Relaxed crystal structures

ZnScO2 (P-6m2), relaxed in r2SCAN:
{"group": "P-6m2", "cell": {"a": 3.176, "c": 12.701}, "sites": [["Zn", "2g", 0, 0, 0.0915], ["Sc", "2h", "1/3", "2/3", 0.2978], ["O", "2g", 0, 0, 0.3573], ["O", "2i", "2/3", "1/3", 0.1864]]}

ZnScO2 (Immm), relaxed in r2SCAN:
{"group": "Immm", "cell": {"a": 3.239, "b": 4.011, "c": 20.941}, "sites": [["Zn", "4i", 0, 0, 0.0545], ["O", "4i", 0, 0, 0.1383], ["Sc", "4j", 0.5, 0, 0.204], ["O", "4i", 0, 0, 0.2703]]}

ZnScO2 (P2/m), relaxed in r2SCAN:
{"group": "P2/m", "cell": {"a": 5.374, "b": 3.172, "c": 7.393, "beta": 103.1}, "sites": [["Sc", "1a", 0, 0, 0], ["Sc", "1e", 0.5, 0.5, 0], ["O", "2m", 0.7014, 0, 0.1533], ["O", "2n", 0.2214, 0.5, 0.1495], ["Zn", "2m", 0.4989, 0, 0.3444]]}

ZnScO2 (P3m1), relaxed in r2SCAN:
{"group": "P3m1", "cell": {"a": 6.228, "c": 29.678}, "sites": [["Sc", "3d", 0.4984, 0.5016, 0], ["O", "1b", "1/3", "2/3", 0.0374], ["O", "3d", 0.8223, 0.1777, 0.0397], ["O", "1c", "2/3", "1/3", 0.9632], ["O", "3d", 0.1756, 0.8244, 0.9606], ["Zn", "1a", 0, 0, 0.0645], ["Zn", "1a", 0, 0, 0.9543], ["Sc", "1c", "2/3", "1/3", 0.0847], ["Sc", "3d", 0.8334, 0.1666, 0.1692], ["O", "1c", "2/3", "1/3", 0.206], ["O", "3d", 0.155, 0.845, 0.2086], ["O", "1a", 0, 0, 0.1308], ["O", "3d", 0.5124, 0.4876, 0.1272], ["Zn", "1b", "1/3", "2/3", 0.1069], ["Zn", "1b", "1/3", "2/3", 0.2324], ["Sc", "1a", 0, 0, 0.2538], ["Sc", "3d", 0.167, 0.833, 0.3379], ["O", "1a", 0, 0, 0.3744], ["O", "3d", 0.4881, 0.5119, 0.3775], ["O", "1b", "1/3", "2/3", 0.2993], ["O", "3d", 0.8455, 0.1545, 0.296], ["Zn", "1c", "2/3", "1/3", 0.2756], ["Zn", "1c", "2/3", "1/3", 0.4018], ["Sc", "1b", "1/3", "2/3", 0.4226], ["Sc", "3d", 0.4983, 0.5017, 0.5069], ["O", "1b", "1/3", "2/3", 0.5383], ["O", "3d", 0.8202, 0.1798, 0.549], ["O", "1c", "2/3", "1/3", 0.4685], ["O", "3d", 0.1772, 0.8228, 0.4647], ["Zn", "1a", 0, 0, 0.4435], ["Zn", "1a", 0, 0, 0.5697], ["Sc", "1c", "2/3", "1/3", 0.5912], ["Sc", "3d", 0.8352, 0.1648, 0.6772], ["Sc", "1b", "1/3", "2/3", 0.6643], ["O", "1c", "2/3", "1/3", 0.713], ["O", "3d", 0.173, 0.827, 0.7108], ["O", "1a", 0, 0, 0.6394], ["O", "3d", 0.5124, 0.4876, 0.6387], ["Zn", "1c", "2/3", "1/3", 0.7756], ["Zn", "3d", 0.1733, 0.8267, 0.7759], ["Zn", "1a", 0, 0, 0.8374], ["Zn", "3d", 0.5096, 0.4904, 0.8349], ["Zn", "3d", 0.1866, 0.8134, 0.8938], ["Zn", "1c", "2/3", "1/3", 0.8982]]}

ZnScO2 (P-4m2), relaxed in r2SCAN:
{"group": "P-4m2", "cell": {"a": 6.163, "c": 26.337}, "sites": [["Zn", "1a", 0, 0, 0], ["Zn", "2g", 0, 0.5, 0.9173], ["Zn", "2f", 0.5, 0.5, 0.1661], ["Zn", "2g", 0, 0.5, 0.2495], ["Zn", "2e", 0, 0, 0.3234], ["Sc", "4k", 0.25, 0.5, 0.0415], ["O", "4j", 0.2672, 0, 0.9555], ["O", "4k", 0.2672, 0.5, 0.9615], ["Sc", "4j", 0.2503, 0, 0.8755], ["O", "4j", 0.233, 0, 0.1272], ["O", "4k", 0.2326, 0.5, 0.1214], ["Sc", "4j", 0.2523, 0, 0.2069], ["O", "4j", 0.2326, 0, 0.7953], ["O", "4k", 0.2349, 0.5, 0.7893], ["Sc", "4k", 0.2511, 0.5, 0.7083], ["O", "4k", 0.2658, 0.5, 0.295], ["O", "4j", 0.2733, 0, 0.286], ["Sc", "4k", 0.2418, 0.5, 0.3744], ["O", "4j", 0.2561, 0, 0.6291], ["O", "4k", 0.2739, 0.5, 0.6281], ["Zn", "2g", 0, 0.5, 0.5792], ["Zn", "2g", 0, 0.5, 0.4732], ["Zn", "2e", 0, 0, 0.4258], ["Zn", "1c", 0.5, 0.5, 0.5], ["Zn", "4i", 0.2061, 0.2061, 0.5]]}

ZnScO2 (P3), relaxed in r2SCAN:
{"group": "P3", "cell": {"a": 5.357, "c": 35.916}, "sites": [["O", "3d", 0.3092, 0.0021, 0], ["O", "3d", 0.019, 0.6514, 0.0637], ["O", "3d", 0.9717, 0.3379, 0.1319], ["O", "3d", 0.7019, 0.0001, 0.1977], ["O", "3d", 0.6313, 0.6649, 0.2633], ["O", "3d", 0.3669, 0.3322, 0.3291], ["O", "3d", 0.2987, -0.0006, 0.395], ["O", "3d", 0.0333, 0.664, 0.4605], ["O", "3d", 0.9658, 0.3264, 0.5262], ["O", "3d", 0.7117, 0.0292, 0.5935], ["Sc", "1a", 0, 0, 0.0379], ["Sc", "1b", "1/3", "2/3", 0.0234], ["Sc", "1b", "1/3", "2/3", 0.1078], ["Sc", "1c", "2/3", "1/3", 0.0946], ["Sc", "1c", "2/3", "1/3", 0.1771], ["Sc", "1a", 0, 0, 0.1579], ["Sc", "1a", 0, 0, 0.242], ["Sc", "1b", "1/3", "2/3", 0.2239], ["Sc", "1b", "1/3", "2/3", 0.3077], ["Sc", "1c", "2/3", "1/3", 0.2898], ["Sc", "1c", "2/3", "1/3", 0.3735], ["Sc", "1a", 0, 0, 0.3557], ["Sc", "1a", 0, 0, 0.4396], ["Sc", "1b", "1/3", "2/3", 0.4213], ["Sc", "1b", "1/3", "2/3", 0.5058], ["Sc", "1c", "2/3", "1/3", 0.4859], ["Sc", "1c", "2/3", "1/3", 0.567], ["Sc", "1a", 0, 0, 0.5573], ["Zn", "3d", 0.6661, -0.0046, 0.6445], ["O", "3d", 0.3366, 0.0007, 0.669], ["Zn", "3d", 0.3358, 0.0022, 0.7212], ["O", "3d", 0.6667, -0.0012, 0.7455], ["Zn", "3d", 0.6619, -0.0755, 0.7971], ["Zn", "1a", 0, 0, 0.8514], ["Zn", "3d", 0.4978, 0.0075, 0.8635], ["Zn", "1b", "1/3", "2/3", 0.9213], ["Zn", "3d", 0.794, 0.6777, 0.9444], ["Zn", "1c", "2/3", "1/3", 1.0158]]}

ZnScO2 (R3m), relaxed in r2SCAN:
{"group": "R3m", "cell": {"a": 6.231, "c": 88.992}, "sites": [["Sc", "9b", 0.4987, 0.5013, 0], ["O", "3a", 0, 0, 0.3458], ["O", "9b", 0.8233, 0.1767, 0.0133], ["O", "3a", 0, 0, 0.6546], ["O", "9b", 0.175, 0.825, 0.9869], ["Zn", "3a", 0, 0, 0.0219], ["Zn", "3a", 0, 0, 0.9877], ["Sc", "3a", 0, 0, 0.695], ["Sc", "9b", 0.8333, 0.1667, 0.0566], ["O", "3a", 0, 0, 0.7355], ["O", "9b", 0.1551, 0.8449, 0.0696], ["O", "3a", 0, 0, 0.0438], ["O", "9b", 0.5126, 0.4874, 0.0425], ["Zn", "3a", 0, 0, 0.369], ["Zn", "3a", 0, 0, 0.411], ["Sc", "3a", 0, 0, 0.0848], ["Sc", "9b", 0.167, 0.833, 0.1128], ["O", "3a", 0, 0, 0.1249], ["O", "9b", 0.4882, 0.5118, 0.126], ["O", "3a", 0, 0, 0.4332], ["O", "9b", 0.8456, 0.1544, 0.0988], ["Zn", "3a", 0, 0, 0.7588], ["Zn", "3a", 0, 0, 0.8008], ["Sc", "3a", 0, 0, 0.4744], ["Sc", "9b", 0.4984, 0.5016, 0.1692], ["O", "3a", 0, 0, 0.513], ["O", "9b", 0.8203, 0.1797, 0.1831], ["O", "3a", 0, 0, 0.823], ["O", "9b", 0.1773, 0.8227, 0.155], ["Zn", "3a", 0, 0, 0.1481], ["Zn", "3a", 0, 0, 0.1902], ["Sc", "3a", 0, 0, 0.864], ["Sc", "9b", 0.8349, 0.1651, 0.226], ["Sc", "3a", 0, 0, 0.5544], ["O", "3a", 0, 0, 0.9049], ["O", "9b", 0.1746, 0.8254, 0.2368], ["O", "3a", 0, 0, 0.2134], ["O", "9b", 0.5134, 0.4866, 0.213], ["Zn", "3a", 0, 0, 0.9261], ["Zn", "9b", 0.1853, 0.8147, 0.2585], ["Zn", "3a", 0, 0, 0.2757], ["Zn", "9b", 0.5056, 0.4944, 0.2795], ["Zn", "9b", 0.1883, 0.8117, 0.9646], ["Zn", "3a", 0, 0, 0.6324]]}

ZnScO2 (P3m1), relaxed in r2SCAN:
{"group": "P3m1", "cell": {"a": 6.219, "c": 29.898}, "sites": [["Sc", "3d", 0.4977, 0.5023, 0], ["O", "1b", "1/3", "2/3", 0.0382], ["O", "3d", 0.8216, 0.1784, 0.0408], ["O", "1c", "2/3", "1/3", 0.964], ["O", "3d", 0.1759, 0.8241, 0.9619], ["Zn", "1a", 0, 0, 0.0631], ["Zn", "1a", 0, 0, 0.948], ["Sc", "1c", "2/3", "1/3", 0.0836], ["Sc", "3d", 0.8331, 0.1669, 0.1678], ["O", "1c", "2/3", "1/3", 0.2055], ["O", "3d", 0.1547, 0.8453, 0.2085], ["O", "1a", 0, 0, 0.1306], ["O", "3d", 0.512, 0.488, 0.1277], ["Zn", "1b", "1/3", "2/3", 0.1056], ["Zn", "1b", "1/3", "2/3", 0.2302], ["Sc", "1a", 0, 0, 0.2515], ["Sc", "3d", 0.1666, 0.8334, 0.3354], ["O", "1a", 0, 0, 0.3731], ["O", "3d", 0.4879, 0.5121, 0.3761], ["O", "1b", "1/3", "2/3", 0.2981], ["O", "3d", 0.8452, 0.1548, 0.2953], ["Zn", "1c", "2/3", "1/3", 0.2728], ["Zn", "1c", "2/3", "1/3", 0.3978], ["Sc", "1b", "1/3", "2/3", 0.4191], ["Sc", "3d", 0.5, 0.5, 0.503], ["O", "1b", "1/3", "2/3", 0.5406], ["O", "3d", 0.8211, 0.1789, 0.5437], ["O", "1c", "2/3", "1/3", 0.4657], ["O", "3d", 0.1785, 0.8215, 0.4629], ["Zn", "1a", 0, 0, 0.4404], ["Zn", "1a", 0, 0, 0.5648], ["Sc", "1c", "2/3", "1/3", 0.587], ["Sc", "3d", 0.8352, 0.1648, 0.6705], ["Zn", "1b", "1/3", "2/3", 0.6079], ["O", "1c", "2/3", "1/3", 0.7048], ["O", "3d", 0.1497, 0.8503, 0.7131], ["O", "1a", 0, 0, 0.6327], ["O", "3d", 0.5111, 0.4889, 0.6307], ["Sc", "1a", 0, 0, 0.7571], ["Zn", "1b", "1/3", "2/3", 0.7387], ["Zn", "1c", "2/3", "1/3", 0.7672], ["Zn", "3d", 0.8042, 0.1958, 0.8304], ["Zn", "1b", "1/3", "2/3", 0.8191], ["Zn", "1a", 0, 0, 0.8603], ["Zn", "3d", 0.1999, 0.8001, 0.894], ["Zn", "1c", "2/3", "1/3", 0.9002]]}

ZnScO2 (R-3m), relaxed in r2SCAN:
{"group": "R-3m", "cell": {"a": 3.277, "c": 31.41}, "sites": [["Sc", "6c", 0, 0, 0.2859], ["O", "6c", 0, 0, 0.3607], ["O", "6c", 0, 0, 0.0921], ["Zn", "6c", 0, 0, 0.4629]]}

Zn2O (I-4m2), relaxed in r2SCAN:
{"group": "I-4m2", "cell": {"a": 3.065, "c": 9.713}, "sites": [["O", "2a", 0, 0, 0], ["Zn", "4f", 0, 0.5, 0.1299]]}

ZnScO2 (P21/c), relaxed in r2SCAN:
{"group": "P2_1/c", "cell": {"a": 26.927, "b": 5.345, "c": 5.561, "beta": 92.22}, "sites": [["Zn", "4e", 0.0236, 0.0109, 0.2089], ["Zn", "4e", 0.068, 0.0923, 0.7941], ["Zn", "4e", 0.1163, 0.5482, 0.822], ["Zn", "4e", 0.1805, 0.0515, 0.85], ["Sc", "4e", 0.2519, 0.5104, 0.7561], ["Sc", "4e", 0.3137, 0.0042, 0.8196], ["Sc", "4e", 0.3967, 0.5017, 0.7311], ["Sc", "4e", 0.4585, 0.0011, 0.7951], ["O", "4e", 0.1228, 0.606, 0.1893], ["O", "4e", 0.1786, 0.1084, 0.2177], ["O", "4e", 0.2408, 0.6455, 0.3946], ["O", "4e", 0.2813, 0.202, 0.5378], ["O", "4e", 0.3263, 0.6501, 0.6817], ["O", "4e", 0.3843, 0.1505, 0.8708], ["O", "4e", 0.4277, 0.7027, 0.0135], ["O", "4e", 0.471, 0.1478, 0.1567]]}

ZnScO2 (Pc), relaxed in r2SCAN:
{"group": "Pc", "cell": {"a": 33.686, "b": 5.346, "c": 5.566, "beta": 92.45}, "sites": [["Zn", "2a", 0.0189, 0.7595, 0.2089], ["Zn", "2a", 0.0565, 0.8511, 0.665], ["Zn", "2a", 0.0957, 0.3031, 0.7568], ["Zn", "2a", 0.1472, 0.8024, 0.791], ["Sc", "2a", 0.2039, 0.2604, 0.699], ["Sc", "2a", 0.2533, 0.7539, 0.764], ["Sc", "2a", 0.3197, 0.2515, 0.6772], ["Sc", "2a", 0.3691, 0.7508, 0.7425], ["O", "2a", 0.1024, 0.3575, 0.1245], ["O", "2a", 0.1451, 0.8585, 0.1564], ["O", "2a", 0.1953, 0.3961, 0.3383], ["O", "2a", 0.2273, 0.9518, 0.4816], ["O", "2a", 0.2634, 0.3997, 0.6269], ["O", "2a", 0.3097, 0.9004, 0.8167], ["O", "2a", 0.3444, 0.4527, -0.0398], ["O", "2a", 0.379, 0.8983, 0.104], ["Sc", "2a", 0.4354, 0.2501, 0.6541], ["Sc", "2a", 0.4847, 0.7498, 0.719], ["O", "2a", 0.4254, 0.6017, 0.7923], ["O", "2a", 0.4601, 0.0475, 0.9366], ["O", "2a", 0.4947, 0.6018, 0.0809], ["O", "2a", 0.5411, 0.898, 0.769], ["O", "2a", 0.5756, 0.4527, 0.913], ["O", "2a", 0.6103, 0.9006, 0.0563], ["O", "2a", 0.6567, 0.4017, 0.2473], ["O", "2a", 0.6922, 0.9523, 0.3912], ["O", "2a", 0.7256, 0.3935, 0.5358], ["O", "2a", 0.7738, 0.8581, 0.7068], ["Sc", "2a", 0.551, 0.7509, 0.1306], ["Sc", "2a", 0.6004, 0.2518, 0.196], ["Sc", "2a", 0.6668, 0.7553, 0.1086], ["Sc", "2a", 0.7157, 0.2619, 0.1725], ["Zn", "2a", 0.7746, 0.8051, 0.0715], ["Zn", "2a", 0.8195, 0.3162, 0.0808], ["O", "2a", 0.8222, 0.3443, 0.7254], ["Zn", "2a", 0.8723, 0.808, 0.1172], ["O", "2a", 0.8652, 0.8458, 0.7503], ["Zn", "2a", 0.9133, 0.298, 0.1466], ["Zn", "2a", 0.9455, 0.2698, 0.7145], ["Zn", "2a", 0.9868, 0.7003, 0.6497]]}
